Relaxed structures from a DFT study of Hf(OiPr)4 adsorbed on amorphous HfO2 with 6.7 OH per nm²

They can include metastable forms and reference structures, such as a clean host or a free molecule. Learned potentials proposed many of the starting structures, and made any amorphous part.

A slab (C12H56Hf57O130), relaxed in r2SCAN+rVV10 with the first 98 atoms held:
255
Lattice="15.2472 0 0 -0.319 15.6743 0 0 0 37" pbc="T T F"
H 7.604 2.005 5
H -0.179 9.842 5
O 8.225 2.324 5.655
O 0.442 10.161 5.655
H 1.45 0.731 6.021
H 4.524 0.803 6.006
H 8.914 8.568 6.021
H 11.988 8.641 6.006
O 8.821 7.727 6.479
O 1.038 15.564 6.479
O 3.826 1.022 6.627
O 11.291 8.86 6.627
H 10.919 1.131 6.691
H 3.136 8.968 6.691
O 7.547 5.319 6.869
O -0.236 13.156 6.869
O 5.129 7.232 7.066
O 12.593 15.069 7.066
Hf 7.816 3.453 7.209
H 10.625 4.383 7.22
Hf 0.033 11.29 7.209
H 2.842 12.22 7.22
O 5.897 3.012 7.3
O 10.089 3.586 7.311
O 13.361 10.85 7.3
O 2.306 11.423 7.311
O 10.721 0.922 7.61
Hf 7.031 7.106 7.559
O 2.938 8.759 7.61
Hf 14.495 14.944 7.559
O 2.511 3.734 7.75
O 9.975 11.571 7.75
O 11.856 6.194 7.916
Hf 10.344 7.409 7.914
O 4.073 14.031 7.916
Hf 2.561 15.247 7.914
Hf 4.123 2.649 7.981
H 1.353 7.215 7.958
Hf 11.587 10.486 7.981
H 8.817 15.052 7.958
O 14.827 1.235 8.287
O 7.044 9.072 8.287
O 0.89 6.638 8.578
O 8.354 14.475 8.578
O 14.596 4.25 8.751
Hf 4.214 7.455 8.782
O 6.813 12.088 8.751
Hf 11.678 15.292 8.782
O 8.764 6.704 8.932
O 0.981 14.541 8.932
Hf 10.463 2.474 9.042
Hf 2.68 10.312 9.042
O 3.262 1.059 9.13
O 8.433 2.797 9.117
Hf 1.417 4.688 9.109
O 10.726 8.896 9.13
O 0.65 10.634 9.117
Hf 8.881 12.526 9.109
Hf 13.088 5.505 9.356
O 3.423 5.713 9.389
O 6.07 6.754 9.431
Hf 5.305 13.342 9.356
O 10.887 13.55 9.389
O 13.534 14.591 9.431
O 11.571 4.074 9.567
O 3.788 11.911 9.567
O 12.37 1.489 9.836
Hf 14.381 2.308 9.78
O 4.587 9.326 9.836
Hf 6.598 10.145 9.78
O 4.514 3.097 9.872
O 11.978 10.934 9.872
O 10.217 0.44 9.973
O 13.995 7.212 9.951
O 2.434 8.277 9.973
O 6.212 15.049 9.951
O 1.076 2.909 10.215
O 8.54 10.746 10.215
O 6.831 4.718 10.661
Hf 7.788 6.702 10.7
Hf 0.68 7.495 10.69
O 14.295 12.555 10.661
Hf 0.005 14.54 10.7
Hf 8.144 15.332 10.69
Hf 4.758 4.939 10.828
Hf 12.222 12.776 10.828
Hf 2.804 2.056 10.92
Hf 10.268 9.893 10.92
O 0.854 5.526 10.956
O 8.318 13.363 10.956
O 11.955 6.266 11.061
O 4.172 14.104 11.061
O 10.081 2.694 11.168
Hf 8.046 3.218 11.179
O 13.575 4.257 11.203
O 2.298 10.531 11.168
Hf 0.263 11.055 11.179
O 5.792 12.095 11.203
O 1.73 0.351 11.334
O 14.592 0.9 11.27
O 7.279 1.349 11.326
O 9.199 8.184 11.333
O 6.809 8.726 11.266
O 14.742 9.188 11.327
O 3.047 4.081 11.594
Hf 11.336 4.377 11.648
O 9.184 5.19 11.566
O 10.503 11.922 11.58
Hf 3.523 12.232 11.634
O 1.409 13.027 11.55
Hf 3.594 8.73 11.742
Hf 11.35 0.874 11.768
O 4.588 6.864 11.79
Hf 13.143 7.8 11.769
O 12.056 14.713 11.784
Hf 5.357 15.652 11.756
O 4.189 1.223 12.154
O 11.687 9.089 12.157
O 9.622 0.034 12.487
O 12.129 2.604 12.505
O 1.854 7.916 12.468
O 4.348 10.466 12.496
Hf 14.955 4.738 12.604
O 14.571 6.749 12.592
Hf 7.171 12.563 12.608
O 6.736 14.555 12.594
O 7.343 6.661 12.729
O 14.812 14.501 12.724
O 5.151 4.566 12.912
O 12.621 12.388 12.896
Hf 0.562 0.942 12.987
Hf 8.037 8.767 12.988
O 2.175 2.284 13.227
O 9.648 10.111 13.22
O 0.103 11.419 13.249
O 14.927 2.78 13.296
O 7.905 3.535 13.267
O 7.145 10.601 13.259
O 10.675 4.744 13.547
O 2.92 12.657 13.531
Hf 3.079 4.218 13.578
Hf 10.539 12.056 13.56
Hf 5.473 6.685 13.748
Hf 12.936 14.54 13.735
O 1.388 5.278 13.808
Hf 8.742 5.513 13.757
O 4.038 8.376 13.832
O 8.847 13.11 13.808
Hf 0.954 13.349 13.754
O 11.806 0.535 13.881
O 5.926 1.368 13.95
H 15.012 7.17 13.91
H 7.177 14.943 13.887
O 13.367 4.548 13.966
O 13.416 9.255 14.014
O 9.449 7.585 14.06
Hf 5.349 10.147 14.145
O 5.635 12.329 14.115
O 1.647 15.429 14.07
Hf 3.642 1.019 14.151
Hf 13.131 2.326 14.167
Hf 11.138 8.87 14.155
O 12.255 7.106 14.269
O 4.436 14.922 14.329
O 14.248 0.589 14.389
Hf 6.185 3.41 14.371
Hf 2.199 7.294 14.375
O 6.47 8.414 14.399
Hf 13.645 11.28 14.37
O 11.212 13.777 14.546
Hf 9.631 15.113 14.46
O 3.739 5.944 14.622
O 4.109 3.022 14.807
O 0.133 7.422 14.833
O 11.563 10.879 14.818
O 7.522 15.175 14.828
O 6.82 5.352 14.852
O 14.271 13.224 14.859
H 9.405 2.115 14.995
Hf 11.897 5.295 15.066
Hf 4.092 13.094 15.107
O 9.674 1.321 15.469
Hf 6.227 0.314 15.72
O 9.799 5.357 15.699
O 4.201 10.933 15.713
O 1.978 13.143 15.707
O 12.239 3.247 15.803
Hf 13.744 8.186 15.793
O 2.327 8.524 15.951
H 3.478 10.338 15.995
O 6.632 2.412 16.143
O 4.193 0.885 16.24
O 11.672 8.705 16.239
O 14.118 10.314 16.175
H 9.442 5.852 16.441
H 10.144 12.826 16.352
H 1.554 8.592 16.531
H 1.586 13.592 16.46
H 4.155 1.788 16.578
H 11.858 2.692 16.552
O 13.034 6.262 16.585
H 11.608 9.591 16.615
O 5.195 14.089 16.627
O 9.711 14.81 16.611
H 7.364 2.595 16.803
H 14.604 10.491 16.984
H 7.809 13.005 17.031
H 13.481 0.11 17.136
H 14.154 1.746 17.17
C 9.888 13.5 17.175
H 5.773 13.754 17.317
H 13.349 5.937 17.428
O 7.468 0.227 17.45
O 14.877 8.281 17.474
Hf 9.574 1.001 17.595
H 11.97 13.807 17.618
O 11.467 1.682 17.734
H 8.027 4.704 17.652
C 13.757 0.937 17.791
O 8.626 2.765 17.759
C 8.592 13.006 17.792
H -0.082 7.515 17.974
C 11.06 13.498 18.137
H 8.72 11.986 18.163
H 7.051 0.506 18.273
H 10.46 4.559 18.298
H 14.561 0.601 18.45
C 8.383 3.992 18.413
H 11.22 12.495 18.538
C 12.562 1.42 18.597
H 8.286 13.648 18.62
H 13.152 3.484 18.718
H 6.375 3.422 18.972
C 9.66 4.521 19.04
H 10.878 14.181 18.969
H 12.261 0.624 19.294
O 9.56 0.356 19.423
C 12.9 2.666 19.4
C 7.28 3.81 19.445
H 9.509 5.52 19.456
H 9.979 3.855 19.845
H 7.033 4.757 19.928
H 12.053 2.975 20.012
H 13.757 2.487 20.053
H 7.606 3.103 20.213
H 7.064 14.758 20.265
C 9.016 15.574 20.725
H 9.474 14.577 20.826
H 7.36 0.748 20.883
C 7.52 15.444 20.982
H 11.065 0.923 21.513
H 9.554 1.836 21.64
C 9.998 0.84 21.72
H 7.324 15.067 21.987
H 9.868 0.484 22.744

A slab (C12H56Hf57O130), relaxed in r2SCAN+rVV10 with the first 98 atoms held:
255
Lattice="15.2472 0 0 -0.319 15.6743 0 0 0 37" pbc="T T F"
H 7.604 2.005 5
H -0.179 9.842 5
O 8.225 2.324 5.655
O 0.442 10.161 5.655
H 1.45 0.731 6.021
H 4.524 0.803 6.006
H 8.914 8.568 6.021
H 11.988 8.641 6.006
O 8.821 7.727 6.479
O 1.038 15.564 6.479
O 3.826 1.022 6.627
O 11.291 8.86 6.627
H 10.919 1.131 6.691
H 3.136 8.968 6.691
O 7.547 5.319 6.869
O -0.236 13.156 6.869
O 5.129 7.232 7.066
O 12.593 15.069 7.066
Hf 7.816 3.453 7.209
H 10.625 4.383 7.22
Hf 0.033 11.29 7.209
H 2.842 12.22 7.22
O 5.897 3.012 7.3
O 10.089 3.586 7.311
O 13.361 10.85 7.3
O 2.306 11.423 7.311
O 10.721 0.922 7.61
Hf 7.031 7.106 7.559
O 2.938 8.759 7.61
Hf 14.495 14.944 7.559
O 2.511 3.734 7.75
O 9.975 11.571 7.75
O 11.856 6.194 7.916
Hf 10.344 7.409 7.914
O 4.073 14.031 7.916
Hf 2.561 15.247 7.914
Hf 4.123 2.649 7.981
H 1.353 7.215 7.958
Hf 11.587 10.486 7.981
H 8.817 15.052 7.958
O 14.827 1.235 8.287
O 7.044 9.072 8.287
O 0.89 6.638 8.578
O 8.354 14.475 8.578
O 14.596 4.25 8.751
Hf 4.214 7.455 8.782
O 6.813 12.088 8.751
Hf 11.678 15.292 8.782
O 8.764 6.704 8.932
O 0.981 14.541 8.932
Hf 10.463 2.474 9.042
Hf 2.68 10.312 9.042
O 3.262 1.059 9.13
O 8.433 2.797 9.117
Hf 1.417 4.688 9.109
O 10.726 8.896 9.13
O 0.65 10.634 9.117
Hf 8.881 12.526 9.109
Hf 13.088 5.505 9.356
O 3.423 5.713 9.389
O 6.07 6.754 9.431
Hf 5.305 13.342 9.356
O 10.887 13.55 9.389
O 13.534 14.591 9.431
O 11.571 4.074 9.567
O 3.788 11.911 9.567
O 12.37 1.489 9.836
Hf 14.381 2.308 9.78
O 4.587 9.326 9.836
Hf 6.598 10.145 9.78
O 4.514 3.097 9.872
O 11.978 10.934 9.872
O 10.217 0.44 9.973
O 13.995 7.212 9.951
O 2.434 8.277 9.973
O 6.212 15.049 9.951
O 1.076 2.909 10.215
O 8.54 10.746 10.215
O 6.831 4.718 10.661
Hf 7.788 6.702 10.7
Hf 0.68 7.495 10.69
O 14.295 12.555 10.661
Hf 0.005 14.54 10.7
Hf 8.144 15.332 10.69
Hf 4.758 4.939 10.828
Hf 12.222 12.776 10.828
Hf 2.804 2.056 10.92
Hf 10.268 9.893 10.92
O 0.854 5.526 10.956
O 8.318 13.363 10.956
O 11.955 6.266 11.061
O 4.172 14.104 11.061
O 10.081 2.694 11.168
Hf 8.046 3.218 11.179
O 13.575 4.257 11.203
O 2.298 10.531 11.168
Hf 0.263 11.055 11.179
O 5.792 12.095 11.203
O 1.734 0.35 11.336
O 14.596 0.899 11.269
O 7.279 1.35 11.327
O 9.199 8.185 11.334
O 6.809 8.727 11.266
O 14.742 9.189 11.326
O 3.049 4.081 11.597
Hf 11.336 4.378 11.648
O 9.185 5.192 11.565
O 10.504 11.922 11.581
Hf 3.523 12.232 11.633
O 1.409 13.028 11.55
Hf 3.595 8.73 11.743
Hf 11.349 0.874 11.769
O 4.588 6.864 11.791
Hf 13.143 7.799 11.77
O 12.056 14.714 11.785
Hf 5.356 15.649 11.757
O 4.197 1.233 12.154
O 11.688 9.09 12.157
O 9.62 0.035 12.489
O 12.13 2.605 12.503
O 1.855 7.917 12.468
O 4.348 10.467 12.497
Hf 14.957 4.739 12.603
O 14.574 6.751 12.59
Hf 7.175 12.562 12.603
O 6.743 14.553 12.577
O 7.343 6.662 12.729
O 14.811 14.502 12.725
O 5.154 4.566 12.916
O 12.62 12.394 12.9
Hf 0.565 0.942 12.988
Hf 8.038 8.768 12.989
O 2.179 2.282 13.23
O 9.648 10.113 13.221
O 0.102 11.42 13.249
O 14.93 2.78 13.293
O 7.905 3.541 13.268
O 7.144 10.601 13.258
O 10.676 4.747 13.546
O 2.915 12.654 13.532
Hf 3.082 4.218 13.581
Hf 10.541 12.058 13.562
Hf 5.473 6.687 13.749
Hf 12.931 14.542 13.737
O 1.391 5.277 13.808
Hf 8.744 5.515 13.758
O 4.04 8.377 13.832
O 8.848 13.109 13.804
Hf 0.95 13.35 13.756
O 11.806 0.537 13.881
H 15.012 7.17 13.909
H 7.165 14.929 13.879
O 5.933 1.382 13.96
O 13.369 4.551 13.962
O 13.417 9.257 14.014
Hf 3.649 1.02 14.148
O 9.451 7.587 14.059
Hf 5.35 10.149 14.146
O 5.641 12.336 14.112
O 1.654 15.428 14.068
Hf 13.134 2.328 14.163
Hf 11.139 8.871 14.155
O 12.258 7.108 14.267
O 4.462 14.923 14.297
O 14.25 0.59 14.387
Hf 6.189 3.417 14.378
Hf 2.199 7.294 14.374
O 6.47 8.416 14.4
Hf 13.645 11.282 14.373
Hf 9.618 15.114 14.462
O 3.74 5.945 14.623
O 11.207 13.782 14.554
O 4.113 3.023 14.813
O 0.133 7.421 14.832
O 11.564 10.88 14.819
O 7.505 15.151 14.819
O 6.823 5.358 14.857
O 14.272 13.225 14.862
H 9.427 2.125 14.97
Hf 11.899 5.294 15.064
Hf 4.096 13.105 15.089
O 9.659 1.326 15.455
Hf 6.237 0.332 15.727
O 9.8 5.354 15.698
O 4.195 10.942 15.704
O 1.983 13.155 15.709
O 12.241 3.25 15.794
Hf 13.744 8.186 15.793
O 2.326 8.527 15.949
H 3.469 10.349 15.981
O 6.66 2.404 16.147
O 4.188 0.874 16.237
O 11.673 8.707 16.239
O 14.119 10.315 16.176
H 9.943 12.804 16.308
H 9.436 5.833 16.448
H 11.861 2.685 16.542
H 1.551 8.594 16.528
H 1.586 13.618 16.451
H 4.144 1.772 16.588
O 13.032 6.264 16.585
H 11.609 9.593 16.613
O 5.173 14.094 16.647
O 9.668 14.811 16.619
H 7.371 2.602 16.822
H 14.603 10.491 16.986
H 14.158 1.586 17.084
C 9.843 13.49 17.156
H 13.094 15.66 17.193
H 7.729 13.083 17.295
H 11.978 13.637 17.315
O 7.47 0.26 17.445
H 13.335 5.947 17.436
O 14.877 8.28 17.474
Hf 9.571 1.036 17.595
H 5.062 14.068 17.599
O 11.481 1.682 17.695
H 7.991 4.72 17.708
H 7.222 15.015 17.727
C 13.739 0.848 17.774
O 8.657 2.8 17.753
C 8.614 13.059 17.939
H -0.082 7.514 17.972
C 11.126 13.421 17.96
H 10.44 4.631 18.313
H 8.735 12.033 18.295
H 14.541 0.53 18.445
C 8.38 4 18.445
H 11.262 12.421 18.381
H 13.273 3.479 18.495
C 12.581 1.444 18.559
H 8.467 13.702 18.81
H 11.101 14.143 18.779
H 6.412 3.326 19.026
C 9.652 4.551 19.064
C 12.989 2.738 19.248
H 12.257 0.724 19.323
O 9.602 0.409 19.432
C 7.303 3.754 19.49
H 9.479 5.535 19.507
H 12.166 3.141 19.838
H 10 3.875 19.85
H 13.845 2.573 19.907
H 7.022 4.684 19.987
H 7.672 3.052 20.242
H 7.195 0.65 20.438
H 7.299 14.61 20.569
C 9.294 0.281 20.794
H 9.718 13.939 20.989
C 7.503 15.607 20.97
H 9.478 1.254 21.275
H 10.929 15.189 21.311
C 9.88 14.919 21.443
H 7.226 15.61 22.026
H 9.675 14.841 22.513

A slab (C12H56Hf57O130), relaxed in r2SCAN+rVV10 with the first 98 atoms held:
255
Lattice="15.2472 0 0 -0.319 15.6743 0 0 0 37" pbc="T T F"
H 7.604 2.005 5
H -0.179 9.842 5
O 8.225 2.324 5.655
O 0.442 10.161 5.655
H 1.45 0.731 6.021
H 4.524 0.803 6.006
H 8.914 8.568 6.021
H 11.988 8.641 6.006
O 8.821 7.727 6.479
O 1.038 15.564 6.479
O 3.826 1.022 6.627
O 11.291 8.86 6.627
H 10.919 1.131 6.691
H 3.136 8.968 6.691
O 7.547 5.319 6.869
O -0.236 13.156 6.869
O 5.129 7.232 7.066
O 12.593 15.069 7.066
Hf 7.816 3.453 7.209
H 10.625 4.383 7.22
Hf 0.033 11.29 7.209
H 2.842 12.22 7.22
O 5.897 3.012 7.3
O 10.089 3.586 7.311
O 13.361 10.85 7.3
O 2.306 11.423 7.311
O 10.721 0.922 7.61
Hf 7.031 7.106 7.559
O 2.938 8.759 7.61
Hf 14.495 14.944 7.559
O 2.511 3.734 7.75
O 9.975 11.571 7.75
O 11.856 6.194 7.916
Hf 10.344 7.409 7.914
O 4.073 14.031 7.916
Hf 2.561 15.247 7.914
Hf 4.123 2.649 7.981
H 1.353 7.215 7.958
Hf 11.587 10.486 7.981
H 8.817 15.052 7.958
O 14.827 1.235 8.287
O 7.044 9.072 8.287
O 0.89 6.638 8.578
O 8.354 14.475 8.578
O 14.596 4.25 8.751
Hf 4.214 7.455 8.782
O 6.813 12.088 8.751
Hf 11.678 15.292 8.782
O 8.764 6.704 8.932
O 0.981 14.541 8.932
Hf 10.463 2.474 9.042
Hf 2.68 10.312 9.042
O 3.262 1.059 9.13
O 8.433 2.797 9.117
Hf 1.417 4.688 9.109
O 10.726 8.896 9.13
O 0.65 10.634 9.117
Hf 8.881 12.526 9.109
Hf 13.088 5.505 9.356
O 3.423 5.713 9.389
O 6.07 6.754 9.431
Hf 5.305 13.342 9.356
O 10.887 13.55 9.389
O 13.534 14.591 9.431
O 11.571 4.074 9.567
O 3.788 11.911 9.567
O 12.37 1.489 9.836
Hf 14.381 2.308 9.78
O 4.587 9.326 9.836
Hf 6.598 10.145 9.78
O 4.514 3.097 9.872
O 11.978 10.934 9.872
O 10.217 0.44 9.973
O 13.995 7.212 9.951
O 2.434 8.277 9.973
O 6.212 15.049 9.951
O 1.076 2.909 10.215
O 8.54 10.746 10.215
O 6.831 4.718 10.661
Hf 7.788 6.702 10.7
Hf 0.68 7.495 10.69
O 14.295 12.555 10.661
Hf 0.005 14.54 10.7
Hf 8.144 15.332 10.69
Hf 4.758 4.939 10.828
Hf 12.222 12.776 10.828
Hf 2.804 2.056 10.92
Hf 10.268 9.893 10.92
O 0.854 5.526 10.956
O 8.318 13.363 10.956
O 11.955 6.266 11.061
O 4.172 14.104 11.061
O 10.081 2.694 11.168
Hf 8.046 3.218 11.179
O 13.575 4.257 11.203
O 2.298 10.531 11.168
Hf 0.263 11.055 11.179
O 5.792 12.095 11.203
O 1.735 0.35 11.336
O 14.597 0.898 11.268
O 7.279 1.35 11.327
O 9.199 8.186 11.333
O 6.809 8.727 11.266
O 14.742 9.189 11.327
O 3.049 4.081 11.597
Hf 11.336 4.378 11.648
O 9.186 5.192 11.565
O 10.505 11.922 11.582
Hf 3.523 12.232 11.633
O 1.409 13.027 11.55
Hf 3.595 8.731 11.743
Hf 11.349 0.874 11.769
O 4.588 6.865 11.791
Hf 13.143 7.799 11.77
O 12.056 14.714 11.786
Hf 5.356 15.648 11.757
O 4.199 1.235 12.154
O 11.688 9.09 12.157
O 9.62 0.035 12.489
O 12.13 2.604 12.503
O 1.854 7.917 12.468
O 4.348 10.468 12.497
Hf 14.957 4.738 12.603
O 14.573 6.75 12.591
Hf 7.176 12.562 12.603
O 6.745 14.553 12.577
O 7.343 6.663 12.729
O 14.812 14.502 12.725
O 5.154 4.567 12.916
O 12.621 12.393 12.9
Hf 0.565 0.941 12.987
Hf 8.038 8.768 12.988
O 2.179 2.282 13.23
O 9.648 10.113 13.221
O 0.102 11.42 13.249
O 14.93 2.779 13.293
O 7.905 3.542 13.268
O 7.144 10.602 13.258
O 10.676 4.744 13.546
O 2.915 12.653 13.532
Hf 3.082 4.218 13.581
Hf 10.542 12.058 13.562
Hf 5.474 6.688 13.749
Hf 12.931 14.541 13.737
O 1.391 5.277 13.807
Hf 8.745 5.515 13.757
O 4.039 8.377 13.832
O 8.848 13.109 13.803
Hf 0.95 13.35 13.756
O 11.806 0.536 13.881
H 15.012 7.169 13.91
H 7.165 14.929 13.879
O 5.936 1.385 13.962
O 13.369 4.549 13.964
O 13.417 9.256 14.014
Hf 3.649 1.021 14.147
O 9.451 7.587 14.059
Hf 5.35 10.149 14.146
O 5.642 12.338 14.112
O 1.654 15.428 14.068
Hf 13.133 2.326 14.163
Hf 11.139 8.871 14.155
O 12.257 7.106 14.268
O 4.463 14.925 14.292
O 14.25 0.59 14.386
Hf 6.189 3.419 14.379
Hf 2.199 7.294 14.374
O 6.47 8.417 14.4
Hf 13.645 11.28 14.372
Hf 9.618 15.112 14.462
O 3.74 5.946 14.623
O 11.207 13.781 14.555
O 4.112 3.024 14.814
O 0.133 7.42 14.833
O 11.564 10.879 14.819
O 7.504 15.15 14.819
O 6.824 5.36 14.857
O 14.272 13.224 14.862
H 9.425 2.121 14.974
Hf 11.9 5.293 15.065
Hf 4.097 13.107 15.087
O 9.66 1.322 15.457
Hf 6.238 0.335 15.728
O 9.801 5.359 15.697
O 4.196 10.944 15.703
O 1.984 13.157 15.709
O 12.244 3.246 15.798
Hf 13.744 8.185 15.794
O 2.326 8.525 15.949
H 3.47 10.353 15.982
O 6.662 2.407 16.149
O 4.188 0.873 16.237
O 11.672 8.706 16.239
O 14.119 10.313 16.176
H 9.932 12.796 16.3
H 9.442 5.848 16.442
H 11.867 2.68 16.546
H 1.552 8.593 16.53
H 1.588 13.622 16.451
H 4.143 1.77 16.588
O 13.032 6.262 16.585
H 11.61 9.593 16.613
O 5.17 14.097 16.646
O 9.664 14.803 16.619
H 7.366 2.609 16.831
H 14.602 10.491 16.987
H 14.154 1.505 17.064
H 7.696 13.09 17.242
C 9.817 13.477 17.151
H 13.043 15.6 17.151
O 7.467 0.263 17.446
H 13.333 5.944 17.437
H 11.951 13.602 17.363
O 14.876 8.28 17.475
Hf 9.572 1.028 17.597
H 5.048 14.077 17.597
C 13.718 0.768 17.745
O 11.484 1.667 17.702
H 8.057 4.734 17.712
H 7.21 15.022 17.74
O 8.664 2.795 17.761
C 8.568 13.048 17.902
H -0.083 7.512 17.973
C 11.08 13.391 17.984
H 10.521 4.574 18.242
H 8.672 12.016 18.247
H 14.515 0.413 18.403
C 8.448 4.011 18.445
H 11.194 12.387 18.402
H 13.327 3.403 18.511
C 12.586 1.385 18.551
H 8.411 13.679 18.781
H 11.042 14.107 18.808
C 9.755 4.528 19.018
H 6.479 3.407 19.097
H 12.249 0.662 19.308
C 13.039 2.654 19.255
O 9.595 0.389 19.431
C 7.397 3.811 19.527
H 9.628 5.522 19.455
H 10.107 3.85 19.8
H 13.903 2.455 19.893
H 12.24 3.066 19.871
H 7.162 4.757 20.02
H 7.768 3.108 20.277
H 7.186 0.706 20.414
H 7.234 14.653 20.536
C 9.268 0.267 20.789
C 7.465 15.64 20.946
H 9.623 13.901 20.99
H 9.478 1.233 21.276
H 10.873 15.11 21.318
C 9.815 14.876 21.445
H 7.177 15.644 22
H 9.601 14.806 22.513
